Relaxed structures from a DFT study of interstitial Fe at the coherent twin boundary on (111) in Si (Fd-3m)

They can include metastable forms and reference structures, such as a clean host or a free molecule. Learned potentials proposed many of the starting structures, and made any amorphous part.

A guest at one site (FeSi288, net moment 2 μB), relaxed in r2SCAN:
289
Lattice="11.5496 -6.6682 0 0 13.3363 0 0 0 37.7546" pbc="T T T"
Si 5.776 -3.335 2.347
Si 9.625 -3.334 2.345
Si 0 -0.001 2.347
Si 3.851 -0.001 2.347
Si 7.7 -0.001 2.347
Si 1.925 3.334 2.347
Si 5.775 3.334 2.345
Si 9.624 3.334 2.347
Si 0 6.669 2.347
Si 3.85 6.669 2.347
Si 7.699 6.667 2.347
Si 1.925 10.002 2.345
Si 7.701 -4.446 3.132
Si 1.925 -1.112 3.131
Si 5.776 -1.112 3.132
Si 9.626 -1.112 3.132
Si 0 2.223 3.131
Si 3.851 2.223 3.131
Si 7.7 2.222 3.132
Si 1.925 5.557 3.132
Si 5.775 5.556 3.132
Si 9.625 5.556 3.132
Si 0 8.891 3.132
Si 3.85 8.891 3.132
Si 7.7 -4.446 5.489
Si 1.925 -1.112 5.488
Si 5.775 -1.112 5.489
Si 9.625 -1.112 5.489
Si 0 2.222 5.488
Si 3.85 2.222 5.488
Si 7.7 2.222 5.489
Si 1.925 5.557 5.489
Si 5.775 5.556 5.489
Si 9.625 5.556 5.489
Si 0 8.891 5.489
Si 3.85 8.891 5.489
Si 9.625 -5.557 6.273
Si 3.85 -2.223 6.273
Si 7.7 -2.223 6.273
Si 1.925 1.111 6.272
Si 5.775 1.111 6.273
Si 9.625 1.111 6.273
Si 0 4.445 6.273
Si 3.85 4.445 6.273
Si 7.7 4.445 6.273
Si 1.925 7.779 6.273
Si 5.775 7.779 6.273
Si 0 11.113 6.273
Si 9.625 -5.557 8.628
Si 3.85 -2.223 8.628
Si 7.7 -2.223 8.628
Si 1.925 1.111 8.627
Si 5.775 1.111 8.628
Si 9.625 1.111 8.628
Si 0 4.445 8.628
Si 3.85 4.445 8.628
Si 7.699 4.445 8.628
Si 1.925 7.779 8.628
Si 5.775 7.779 8.628
Si 0 11.113 8.628
Si 5.775 -3.335 9.416
Si 9.625 -3.335 9.417
Si 0 0 9.416
Si 3.85 0 9.416
Si 7.7 0 9.416
Si 1.925 3.333 9.416
Si 5.775 3.334 9.417
Si 9.625 3.334 9.416
Si 0 6.668 9.416
Si 3.85 6.668 9.416
Si 7.7 6.668 9.416
Si 1.925 10.002 9.417
Si 5.775 -3.334 11.792
Si 9.625 -3.334 11.792
Si 0 0 11.792
Si 3.85 0 11.792
Si 7.7 0 11.792
Si 1.925 3.334 11.792
Si 5.775 3.334 11.792
Si 9.625 3.334 11.792
Si 0 6.668 11.792
Si 3.85 6.668 11.792
Si 7.7 6.668 11.792
Si 1.925 10.002 11.792
Si 9.625 -5.557 12.58
Si 3.85 -2.223 12.58
Si 7.7 -2.223 12.58
Si 1.925 1.111 12.581
Si 5.775 1.111 12.58
Si 9.625 1.111 12.58
Si 0 4.445 12.58
Si 3.85 4.445 12.58
Si 7.7 4.445 12.58
Si 1.925 7.779 12.58
Si 5.775 7.779 12.58
Si 0 11.113 12.58
Si 9.625 -5.557 14.935
Si 3.85 -2.223 14.935
Si 7.7 -2.223 14.935
Si 1.925 1.111 14.936
Si 5.775 1.111 14.935
Si 9.625 1.111 14.935
Si 0.001 4.445 14.935
Si 3.85 4.445 14.935
Si 7.7 4.445 14.935
Si 1.925 7.779 14.935
Si 5.775 7.779 14.935
Si 0 11.114 14.935
Si 7.7 -4.446 15.719
Si 1.925 -1.112 15.72
Si 5.775 -1.112 15.72
Si 9.625 -1.112 15.719
Si 0 2.222 15.72
Si 3.85 2.222 15.72
Si 7.7 2.222 15.719
Si 1.925 5.557 15.72
Si 5.775 5.556 15.719
Si 9.625 5.556 15.72
Si 0 8.891 15.719
Si 3.85 8.891 15.719
Si 7.7 -4.446 18.076
Si 1.925 -1.111 18.077
Si 5.776 -1.112 18.078
Si 9.626 -1.112 18.076
Si 0.001 2.223 18.077
Si 3.85 2.223 18.077
Si 7.7 2.222 18.076
Si 1.925 5.557 18.078
Si 5.775 5.557 18.076
Si 9.625 5.556 18.078
Si 0 8.891 18.076
Si 3.851 8.891 18.076
Si 5.776 -3.335 18.862
Si 9.625 -3.334 18.861
Si 0 0 18.862
Si 3.85 0 18.862
Si 7.701 -0.001 18.862
Si 1.925 3.334 18.862
Si 5.775 3.334 18.861
Si 9.624 3.333 18.862
Si 0 6.669 18.862
Si 3.85 6.669 18.862
Si 7.699 6.667 18.862
Si 1.925 10.002 18.861
Si 5.776 -3.335 21.219
Si 9.625 -3.334 21.218
Si 0 0 21.219
Si 3.85 0 21.219
Si 7.702 0 21.219
Si 1.926 3.334 21.219
Si 5.775 3.334 21.218
Si 9.624 3.333 21.219
Si 0 6.669 21.219
Si 3.851 6.669 21.219
Si 7.699 6.668 21.219
Si 1.926 10.002 21.218
Si 3.852 -2.224 22.002
Si 7.701 -2.223 22.004
Si 1.925 1.111 22.006
Si 5.777 1.111 22.002
Si 9.625 1.111 22.007
Si 0 4.447 22.002
Si 3.851 4.447 22.002
Si 7.7 4.445 22.004
Si 1.925 7.78 22.004
Si 5.775 7.779 22.007
Si 9.623 7.779 22.002
Si -0.001 11.112 22.002
Si 9.626 -5.554 24.358
Si 7.701 -2.223 24.362
Si 11.548 -2.225 24.358
Si 1.926 1.111 24.363
Si 5.775 1.114 24.358
Si 9.625 1.111 24.366
Si 3.853 4.444 24.358
Si 7.699 4.445 24.362
Si 1.926 7.781 24.362
Si 5.775 7.78 24.366
Si 0.003 11.113 24.358
Si 3.848 11.113 24.358
Si 7.701 -4.445 25.15
Si 1.925 -1.111 25.142
Si 5.773 -1.11 25.137
Si 9.626 -1.113 25.15
Si 0.001 2.222 25.142
Si 3.85 2.223 25.141
Si 7.699 2.223 25.15
Si 1.926 5.554 25.137
Si 5.775 5.556 25.15
Si 9.628 5.558 25.137
Si 0.001 8.892 25.15
Si 3.85 8.892 25.15
Si 7.706 -4.443 27.506
Si 11.534 -4.435 27.488
Si 5.802 -1.125 27.492
Si 9.627 -1.118 27.506
Si 3.866 2.232 27.488
Si 7.695 2.226 27.506
Si 9.602 5.543 27.492
Si 1.927 5.586 27.492
Si 5.775 5.551 27.506
Si 0.005 8.894 27.506
Si 3.845 8.896 27.506
Si 1.926 12.206 27.488
Si 9.629 -3.337 28.307
Si 3.888 -0.021 28.266
Si 7.708 0.005 28.293
Si 11.544 0.003 28.293
Si 5.771 3.331 28.307
Si 9.625 3.326 28.293
Si 1.926 3.377 28.266
Si 11.514 6.648 28.267
Si 3.858 6.673 28.293
Si 7.694 6.672 28.293
Si 1.925 10.007 28.307
Si 5.775 9.995 28.293
Fe 1.927 1.112 28.777
Si 5.775 -3.334 30.668
Si 9.628 -3.336 30.679
Si 0.014 0.008 30.678
Si 3.836 0.008 30.677
Si 7.7 0 30.668
Si 1.925 3.318 30.677
Si 5.772 3.332 30.679
Si 9.626 3.334 30.668
Si 0 6.668 30.668
Si 3.851 6.668 30.668
Si 7.7 6.669 30.668
Si 1.925 10.006 30.679
Si 7.7 -4.446 31.461
Si 1.926 -1.113 31.477
Si 5.774 -1.11 31.452
Si 9.626 -1.111 31.461
Si -0.001 2.223 31.477
Si 3.852 2.223 31.476
Si 7.701 2.222 31.461
Si 1.926 5.555 31.452
Si 5.775 5.557 31.461
Si 9.627 5.558 31.453
Si 0.001 8.891 31.461
Si 3.851 8.891 31.461
Si 7.699 -4.446 33.816
Si 11.548 -4.444 33.829
Si 5.773 -1.11 33.811
Si 9.625 -1.111 33.816
Si 3.852 2.224 33.829
Si 7.701 2.222 33.816
Si 1.925 5.554 33.811
Si 5.775 5.558 33.816
Si 9.627 5.558 33.811
Si 0 8.89 33.816
Si 3.851 8.89 33.816
Si 1.925 12.222 33.829
Si 3.853 -2.224 34.604
Si 7.699 -2.222 34.597
Si 1.925 1.111 34.607
Si 5.778 1.11 34.604
Si 9.625 1.111 34.602
Si 0 4.448 34.604
Si 3.851 4.448 34.604
Si 7.702 4.446 34.598
Si 11.548 4.444 34.604
Si 1.925 7.778 34.597
Si 5.775 7.779 34.602
Si 9.623 7.778 34.604
Si 3.852 -2.224 36.96
Si 7.699 -2.223 36.956
Si 1.925 1.111 36.962
Si 5.777 1.11 36.96
Si 9.625 1.111 36.959
Si 0.001 4.447 36.96
Si 3.85 4.447 36.96
Si 7.701 4.446 36.956
Si 11.548 4.444 36.96
Si 1.925 7.778 36.956
Si 5.775 7.779 36.959
Si 9.623 7.778 36.96
Si 5.776 -3.335 37.745
Si 9.624 -3.334 37.742
Si 0 -0.001 37.745
Si 3.851 -0.001 37.745
Si 7.701 -0.001 37.745
Si 1.925 3.335 37.745
Si 5.776 3.334 37.742
Si 9.624 3.333 37.745
Si 0.001 6.669 37.745
Si 3.85 6.669 37.745
Si 7.699 6.667 37.745
Si 1.925 10.001 37.742

A guest at one site (FeSi288, net moment 2 μB), relaxed in r2SCAN:
289
Lattice="11.5496 -6.6682 0 0 13.3363 0 0 0 37.7546" pbc="T T T"
Si 7.71 -0.006 -0.003
Si 5.778 -3.336 2.345
Si 9.629 -3.337 2.346
Si 3.853 -0.003 2.347
Si 1.928 3.332 2.347
Si 5.779 3.332 2.347
Si 9.628 3.332 2.345
Si 0.005 6.666 2.346
Si 3.854 6.669 2.35
Si 7.703 6.666 2.344
Si 1.928 10 2.344
Si 0.001 13.333 2.35
Si 7.706 -0.004 2.352
Si 7.703 -4.447 3.13
Si 1.928 -1.114 3.131
Si 5.779 -1.114 3.132
Si 9.631 -1.115 3.133
Si 0.004 2.22 3.132
Si 3.854 2.221 3.13
Si 7.704 2.221 3.132
Si 1.929 5.555 3.132
Si 5.779 5.556 3.131
Si 9.627 5.554 3.133
Si 0.004 8.889 3.13
Si 3.853 8.891 3.133
Si 7.703 -4.448 5.487
Si 1.928 -1.114 5.487
Si 5.778 -1.114 5.488
Si 9.63 -1.114 5.489
Si 0.004 2.22 5.488
Si 3.853 2.221 5.487
Si 7.703 2.221 5.488
Si 1.929 5.555 5.488
Si 5.779 5.555 5.487
Si 9.627 5.554 5.488
Si 0.003 8.889 5.487
Si 3.853 8.89 5.488
Si 9.628 -5.559 6.271
Si 3.854 -2.224 6.273
Si 7.704 -2.225 6.271
Si 1.929 1.109 6.271
Si 5.778 1.109 6.271
Si 9.629 1.109 6.271
Si 0.005 4.443 6.273
Si 3.854 4.443 6.271
Si 7.703 4.443 6.273
Si 1.929 7.778 6.271
Si 5.779 7.778 6.271
Si 0.003 11.111 6.271
Si 9.628 -5.559 8.626
Si 3.853 -2.225 8.627
Si 7.703 -2.225 8.626
Si 1.928 1.109 8.626
Si 5.778 1.109 8.626
Si 9.628 1.109 8.626
Si 0.004 4.443 8.627
Si 3.853 4.443 8.626
Si 7.703 4.443 8.627
Si 1.928 7.777 8.626
Si 5.778 7.777 8.626
Si 0.003 11.111 8.626
Si 5.778 -3.336 9.414
Si 9.628 -3.336 9.414
Si 0.004 -0.002 9.414
Si 3.853 -0.002 9.414
Si 7.703 -0.002 9.414
Si 1.929 3.332 9.414
Si 5.778 3.332 9.414
Si 9.628 3.332 9.414
Si 0.004 6.666 9.414
Si 3.853 6.666 9.414
Si 7.703 6.666 9.414
Si 1.928 10 9.414
Si 5.778 -3.336 11.789
Si 9.628 -3.336 11.789
Si 0.004 -0.002 11.789
Si 3.854 -0.002 11.789
Si 7.703 -0.002 11.789
Si 1.929 3.332 11.789
Si 5.778 3.332 11.789
Si 9.628 3.332 11.789
Si 0.004 6.666 11.789
Si 3.853 6.666 11.789
Si 7.703 6.666 11.789
Si 1.928 10 11.789
Si 9.628 -5.559 12.577
Si 3.853 -2.225 12.576
Si 7.703 -2.225 12.577
Si 1.928 1.109 12.577
Si 5.778 1.109 12.577
Si 9.628 1.109 12.577
Si 0.004 4.443 12.576
Si 3.853 4.443 12.577
Si 7.703 4.443 12.576
Si 1.928 7.778 12.577
Si 5.778 7.778 12.577
Si 0.003 11.111 12.577
Si 9.628 -5.559 14.931
Si 3.854 -2.224 14.93
Si 7.704 -2.225 14.931
Si 1.929 1.109 14.932
Si 5.779 1.11 14.932
Si 9.629 1.109 14.931
Si 0.005 4.443 14.93
Si 3.854 4.444 14.932
Si 7.703 4.443 14.93
Si 1.929 7.778 14.931
Si 5.779 7.778 14.931
Si 0.004 11.112 14.931
Si 7.703 -4.447 15.716
Si 1.929 -1.114 15.715
Si 5.778 -1.113 15.715
Si 9.63 -1.114 15.714
Si 0.004 2.221 15.715
Si 3.854 2.221 15.716
Si 7.704 2.221 15.715
Si 1.929 5.555 15.714
Si 5.779 5.555 15.715
Si 9.627 5.554 15.714
Si 0.004 8.889 15.716
Si 3.853 8.89 15.714
Si 7.704 -4.447 18.073
Si 1.928 -1.114 18.072
Si 5.779 -1.113 18.071
Si 9.631 -1.115 18.069
Si 0.004 2.221 18.071
Si 3.854 2.221 18.073
Si 7.704 2.221 18.071
Si 1.929 5.555 18.071
Si 5.779 5.556 18.072
Si 9.627 5.554 18.07
Si 0.004 8.889 18.073
Si 3.854 8.891 18.07
Si 5.778 -3.335 18.857
Si 9.629 -3.337 18.857
Si 3.853 -0.002 18.856
Si 7.707 -0.004 18.851
Si 1.928 3.333 18.856
Si 5.779 3.333 18.856
Si 9.628 3.332 18.857
Si 0.005 6.666 18.857
Si 3.854 6.669 18.853
Si 7.704 6.667 18.858
Si 1.928 10 18.858
Si 0.002 13.333 18.853
Si 5.779 -3.335 21.214
Si 9.63 -3.337 21.214
Si 3.853 -0.003 21.213
Si 7.71 -0.005 21.205
Si 1.927 3.334 21.212
Si 5.78 3.334 21.213
Si 9.628 3.332 21.214
Si 0.006 6.666 21.214
Si 3.854 6.673 21.208
Si 7.703 6.668 21.216
Si 11.548 6.664 21.208
Si 1.928 10 21.216
Si 9.629 -5.558 22.002
Si 3.853 -2.225 22.001
Si 7.705 -2.226 21.998
Si 1.922 1.107 21.988
Si 5.786 1.105 21.984
Si 9.631 1.109 21.997
Si 0.003 4.444 22.002
Si 7.703 4.445 22.001
Si 3.853 4.451 21.988
Si 1.929 7.778 22.002
Si 5.778 7.78 21.999
Si 0.002 11.111 22
Si 1.913 1.101 24.342
Si 5.807 1.094 24.337
Si 3.853 4.462 24.342
Si 9.63 -5.558 24.361
Si 3.852 -2.225 24.359
Si 7.707 -2.227 24.354
Si 9.633 1.109 24.354
Si 0.001 4.445 24.36
Si 7.703 4.446 24.359
Si 1.93 7.777 24.361
Si 5.779 7.781 24.357
Si 0.002 11.111 24.357
Si 3.867 2.214 25.043
Si 7.704 -4.448 25.144
Si 5.782 -1.121 25.14
Si 9.626 -1.112 25.146
Si 0.003 2.225 25.15
Si 7.713 2.222 25.139
Si 1.924 5.554 25.15
Si 5.779 5.559 25.144
Si 9.628 5.555 25.146
Si 0.005 8.889 25.144
Si 3.853 8.889 25.146
Si 1.925 12.221 25.144
Si 3.775 2.269 27.347
Si 11.537 -4.442 27.508
Si 5.781 -1.115 27.494
Si 9.622 -1.109 27.502
Si 7.706 2.22 27.494
Si 1.916 5.568 27.508
Si 5.766 5.565 27.501
Si 9.62 5.556 27.502
Si -0.001 8.897 27.5
Si 3.849 8.896 27.502
Si 7.695 8.89 27.5
Si 1.915 12.23 27.501
Si 11.542 -6.665 28.292
Si 5.775 -3.334 28.29
Si 9.613 -3.331 28.291
Si 3.849 -0.035 28.281
Si 7.697 0.002 28.291
Si 11.542 0.01 28.291
Si 1.916 3.34 28.276
Si 9.625 3.334 28.29
Si 5.806 3.354 28.281
Si 3.843 6.673 28.292
Si 7.696 6.67 28.291
Si 1.922 10.006 28.291
Fe 4.243 1.995 29.479
Si 11.542 -6.665 30.666
Si 5.775 -3.334 30.667
Si 9.613 -3.332 30.667
Si 3.849 -0.036 30.677
Si 7.697 0.002 30.667
Si 11.542 0.01 30.667
Si 1.916 3.339 30.682
Si 9.625 3.334 30.667
Si 5.805 3.354 30.676
Si 3.843 6.673 30.666
Si 7.696 6.67 30.666
Si 1.922 10.005 30.666
Si 11.536 -4.442 31.449
Si 1.916 5.567 31.449
Si 5.781 -1.115 31.463
Si 9.622 -1.109 31.455
Si 7.706 2.22 31.463
Si 5.766 5.564 31.457
Si 9.62 5.556 31.455
Si -0.001 8.896 31.457
Si 3.848 8.896 31.455
Si 7.695 8.89 31.457
Si 1.914 12.229 31.457
Si 3.773 2.267 31.61
Si 7.704 -4.448 33.813
Si 5.782 -1.122 33.818
Si 9.626 -1.112 33.812
Si 0.002 2.225 33.807
Si 7.712 2.221 33.818
Si 1.924 5.554 33.807
Si 5.779 5.559 33.813
Si 9.628 5.555 33.811
Si 0.004 8.889 33.813
Si 3.853 8.889 33.811
Si 1.925 12.221 33.813
Si 3.866 2.213 33.915
Si 9.63 -5.559 34.597
Si 7.707 -2.228 34.603
Si 1.913 1.101 34.615
Si 5.807 1.093 34.621
Si 9.633 1.108 34.603
Si 0.001 4.445 34.598
Si 7.703 4.445 34.599
Si 3.853 4.462 34.616
Si 1.93 7.776 34.597
Si 5.779 7.78 34.601
Si 0.002 11.11 34.601
Si 3.852 11.111 34.599
Si 9.628 -5.559 36.955
Si 3.852 -2.225 36.956
Si 7.705 -2.226 36.96
Si 1.922 1.107 36.97
Si 5.786 1.105 36.973
Si 9.63 1.108 36.96
Si 0.003 4.444 36.956
Si 7.703 4.444 36.956
Si 3.853 4.45 36.97
Si 1.928 7.777 36.955
Si 5.778 7.779 36.958
Si 0.002 11.111 36.958
Si 5.778 -3.335 37.743
Si 9.63 -3.337 37.744
Si 3.853 -0.004 37.745
Si 1.926 3.333 37.745
Si 5.78 3.333 37.745
Si 9.627 3.332 37.743
Si 0.005 6.666 37.744
Si 3.854 6.672 37.749
Si 7.703 6.667 37.742
Si 11.548 6.663 37.749
Si 1.928 10 37.742

A guest at one site (FeSi288, net moment 2 μB), relaxed in r2SCAN:
289
Lattice="11.5496 -6.6682 0 0 13.3363 0 0 0 37.7546" pbc="T T T"
Si 5.774 -3.33 2.343
Si 9.607 -3.324 2.334
Si 3.855 -0.003 2.338
Si 7.697 -0.001 2.343
Si 1.924 3.34 2.338
Si 5.792 3.344 2.334
Si 9.625 3.338 2.343
Si 0.003 6.666 2.343
Si 3.848 6.666 2.343
Si 7.703 6.667 2.343
Si 11.545 6.665 2.339
Si 1.924 9.982 2.334
Si 11.523 -4.43 3.117
Si 5.773 -1.11 3.135
Si 9.625 -1.106 3.13
Si 3.876 2.238 3.117
Si 7.704 2.22 3.13
Si 11.544 2.22 3.13
Si 1.926 5.555 3.135
Si 5.775 5.562 3.13
Si 9.627 5.558 3.135
Si 3.855 8.889 3.13
Si 7.695 8.888 3.131
Si 1.925 12.194 3.117
Fe 1.925 1.111 3.909
Si 11.545 -4.443 5.489
Si 5.781 -1.115 5.488
Si 9.628 -1.112 5.487
Si 3.854 2.225 5.489
Si 7.697 2.22 5.487
Si 11.548 2.226 5.487
Si 1.925 5.565 5.488
Si 5.771 5.556 5.487
Si 9.618 5.553 5.487
Si 3.851 8.895 5.487
Si 7.702 8.888 5.487
Si 1.925 12.219 5.488
Si 3.855 -2.217 6.266
Si 7.705 -2.225 6.271
Si 1.925 1.111 6.3
Si 5.773 1.104 6.266
Si 9.625 1.112 6.271
Si 0.007 4.447 6.266
Si 3.842 4.447 6.266
Si 7.694 4.442 6.271
Si 11.544 4.451 6.266
Si 1.925 7.786 6.271
Si 5.775 7.78 6.271
Si 9.627 7.772 6.266
Si 9.623 -5.557 8.622
Si 3.85 -2.224 8.622
Si 7.7 -2.223 8.626
Si 1.924 1.111 8.647
Si 5.776 1.111 8.622
Si 9.624 1.111 8.626
Si -0.001 4.447 8.622
Si 3.85 4.447 8.622
Si 7.699 4.445 8.626
Si 11.548 4.444 8.622
Si 1.925 7.78 8.626
Si 5.774 7.779 8.626
Si 5.775 -3.334 9.413
Si 9.625 -3.335 9.412
Si 3.856 -0.004 9.415
Si 7.7 0 9.413
Si 1.925 3.341 9.415
Si 5.774 3.333 9.412
Si 9.624 3.334 9.413
Si 0 6.669 9.413
Si 3.85 6.669 9.413
Si 7.699 6.668 9.413
Si 11.543 6.665 9.415
Si 1.925 10.003 9.412
Si 5.775 -3.334 11.789
Si 9.625 -3.334 11.789
Si -0.001 0 11.792
Si 3.851 0 11.791
Si 7.7 0 11.789
Si 1.925 3.335 11.791
Si 5.774 3.334 11.789
Si 9.624 3.334 11.789
Si 0 6.668 11.789
Si 3.85 6.668 11.789
Si 7.699 6.668 11.789
Si 1.925 10.003 11.789
Si 9.624 -5.556 12.579
Si 3.85 -2.223 12.579
Si 7.7 -2.223 12.578
Si 1.925 1.111 12.578
Si 5.775 1.112 12.579
Si 9.624 1.111 12.578
Si -0.001 4.446 12.579
Si 3.85 4.446 12.579
Si 7.699 4.445 12.578
Si 1.925 7.78 12.578
Si 5.774 7.78 12.578
Si 0 11.113 12.579
Si 9.625 -5.556 14.934
Si 3.85 -2.223 14.934
Si 7.7 -2.223 14.933
Si 1.925 1.112 14.934
Si 5.775 1.112 14.934
Si 9.625 1.112 14.934
Si 0 4.446 14.934
Si 3.85 4.446 14.934
Si 7.7 4.446 14.933
Si 1.925 7.78 14.933
Si 5.775 7.78 14.934
Si 0 11.114 14.934
Si 7.7 -4.445 15.719
Si 1.925 -1.111 15.718
Si 5.775 -1.111 15.718
Si 9.625 -1.111 15.719
Si 0 2.223 15.719
Si 3.85 2.223 15.719
Si 7.7 2.223 15.719
Si 1.925 5.557 15.718
Si 5.775 5.557 15.719
Si 9.624 5.557 15.718
Si 0 8.891 15.719
Si 3.85 8.891 15.719
Si 7.7 -4.445 18.076
Si 1.925 -1.111 18.076
Si 5.775 -1.111 18.076
Si 9.625 -1.111 18.076
Si 0 2.223 18.076
Si 3.85 2.223 18.076
Si 7.7 2.223 18.076
Si 1.925 5.557 18.076
Si 5.775 5.557 18.076
Si 9.625 5.557 18.076
Si 0 8.891 18.076
Si 3.85 8.891 18.076
Si 5.775 -3.334 18.861
Si 9.625 -3.334 18.861
Si 0 0 18.861
Si 3.85 0 18.861
Si 7.7 0 18.861
Si 1.925 3.334 18.861
Si 5.775 3.334 18.861
Si 9.625 3.334 18.861
Si 0 6.668 18.861
Si 3.85 6.668 18.861
Si 7.7 6.668 18.861
Si 1.925 10.003 18.861
Si 5.775 -3.334 21.219
Si 9.625 -3.334 21.219
Si 0 0 21.219
Si 3.85 0 21.219
Si 7.7 0 21.219
Si 1.925 3.335 21.219
Si 5.775 3.334 21.219
Si 9.625 3.335 21.219
Si 0 6.669 21.219
Si 3.85 6.669 21.219
Si 7.7 6.669 21.219
Si 1.925 10.003 21.219
Si 9.625 -5.556 22.004
Si 3.85 -2.222 22.004
Si 7.7 -2.222 22.004
Si 1.925 1.112 22.004
Si 5.775 1.112 22.004
Si 9.625 1.112 22.004
Si 0 4.446 22.004
Si 3.85 4.446 22.004
Si 7.7 4.446 22.004
Si 1.925 7.78 22.004
Si 5.775 7.78 22.004
Si 0 11.114 22.004
Si 9.625 -5.556 24.362
Si 3.85 -2.222 24.362
Si 7.7 -2.222 24.362
Si 1.925 1.112 24.362
Si 5.775 1.112 24.362
Si 9.625 1.112 24.362
Si 0.001 4.446 24.362
Si 3.85 4.446 24.362
Si 7.7 4.446 24.362
Si 1.925 7.78 24.362
Si 5.775 7.78 24.362
Si 0.001 11.114 24.362
Si 7.7 -4.445 25.146
Si 1.925 -1.111 25.147
Si 5.775 -1.111 25.147
Si 9.625 -1.111 25.146
Si 0 2.223 25.147
Si 3.85 2.223 25.146
Si 7.7 2.223 25.146
Si 1.925 5.557 25.147
Si 5.775 5.557 25.146
Si 9.625 5.557 25.147
Si 0 8.891 25.146
Si 3.85 8.891 25.146
Si 7.7 -4.445 27.502
Si 1.926 -1.111 27.502
Si 5.776 -1.111 27.502
Si 9.625 -1.111 27.502
Si 0.001 2.223 27.502
Si 3.851 2.223 27.502
Si 7.701 2.223 27.502
Si 1.926 5.557 27.502
Si 5.776 5.557 27.502
Si 9.625 5.557 27.502
Si 0.001 8.891 27.502
Si 3.851 8.891 27.502
Si 5.775 -3.334 28.291
Si 9.625 -3.334 28.291
Si 0.001 0 28.29
Si 3.85 0 28.29
Si 7.7 0 28.291
Si 1.925 3.334 28.29
Si 5.775 3.335 28.291
Si 9.625 3.334 28.291
Si 0 6.669 28.291
Si 3.85 6.669 28.291
Si 7.7 6.669 28.291
Si 1.925 10.002 28.291
Si 5.775 -3.334 30.667
Si 9.625 -3.334 30.667
Si 0.001 0 30.666
Si 3.85 0 30.666
Si 7.7 0.001 30.667
Si 1.925 3.334 30.666
Si 5.776 3.335 30.667
Si 9.625 3.334 30.667
Si 0 6.669 30.667
Si 3.85 6.669 30.667
Si 7.7 6.669 30.667
Si 1.925 10.002 30.667
Si 7.7 -4.445 31.456
Si 1.926 -1.111 31.455
Si 5.775 -1.111 31.455
Si 9.625 -1.111 31.456
Si 0 2.223 31.455
Si 3.851 2.223 31.455
Si 7.701 2.223 31.456
Si 1.926 5.557 31.455
Si 5.776 5.557 31.456
Si 9.625 5.557 31.455
Si 0.001 8.891 31.456
Si 3.851 8.891 31.456
Si 7.7 -4.446 33.811
Si 1.925 -1.112 33.81
Si 5.775 -1.111 33.81
Si 9.625 -1.111 33.811
Si 0 2.223 33.81
Si 3.851 2.223 33.81
Si 7.7 2.223 33.811
Si 1.925 5.557 33.81
Si 5.775 5.557 33.811
Si 9.625 5.557 33.81
Si 0 8.891 33.811
Si 3.85 8.891 33.811
Si 9.625 -5.557 34.596
Si 3.851 -2.222 34.596
Si 7.7 -2.222 34.595
Si 1.925 1.112 34.592
Si 5.775 1.111 34.596
Si 9.625 1.112 34.597
Si 0.001 4.446 34.596
Si 3.85 4.446 34.596
Si 7.7 4.446 34.595
Si 1.925 7.779 34.595
Si 5.775 7.78 34.597
Si 0 11.114 34.596
Si 1.925 1.111 36.947
Si 9.627 -5.559 36.953
Si 3.851 -2.219 36.953
Si 7.699 -2.222 36.952
Si 5.772 1.109 36.953
Si 9.625 1.111 36.955
Si 0.003 4.444 36.953
Si 3.847 4.444 36.953
Si 7.701 4.446 36.952
Si 1.925 7.778 36.952
Si 5.775 7.78 36.955
Si -0.001 11.117 36.953
Si 5.774 -3.333 37.74
Si 9.626 -3.334 37.732
Si 0.007 0.004 37.739
Si 3.844 0.004 37.739
Si 7.699 0 37.74
Si 1.925 3.327 37.739
Si 5.774 3.334 37.732
Si 9.626 3.335 37.74
Si 0.001 6.667 37.74
Si 3.85 6.667 37.74
Si 7.701 6.669 37.74
Si 1.925 10.004 37.732
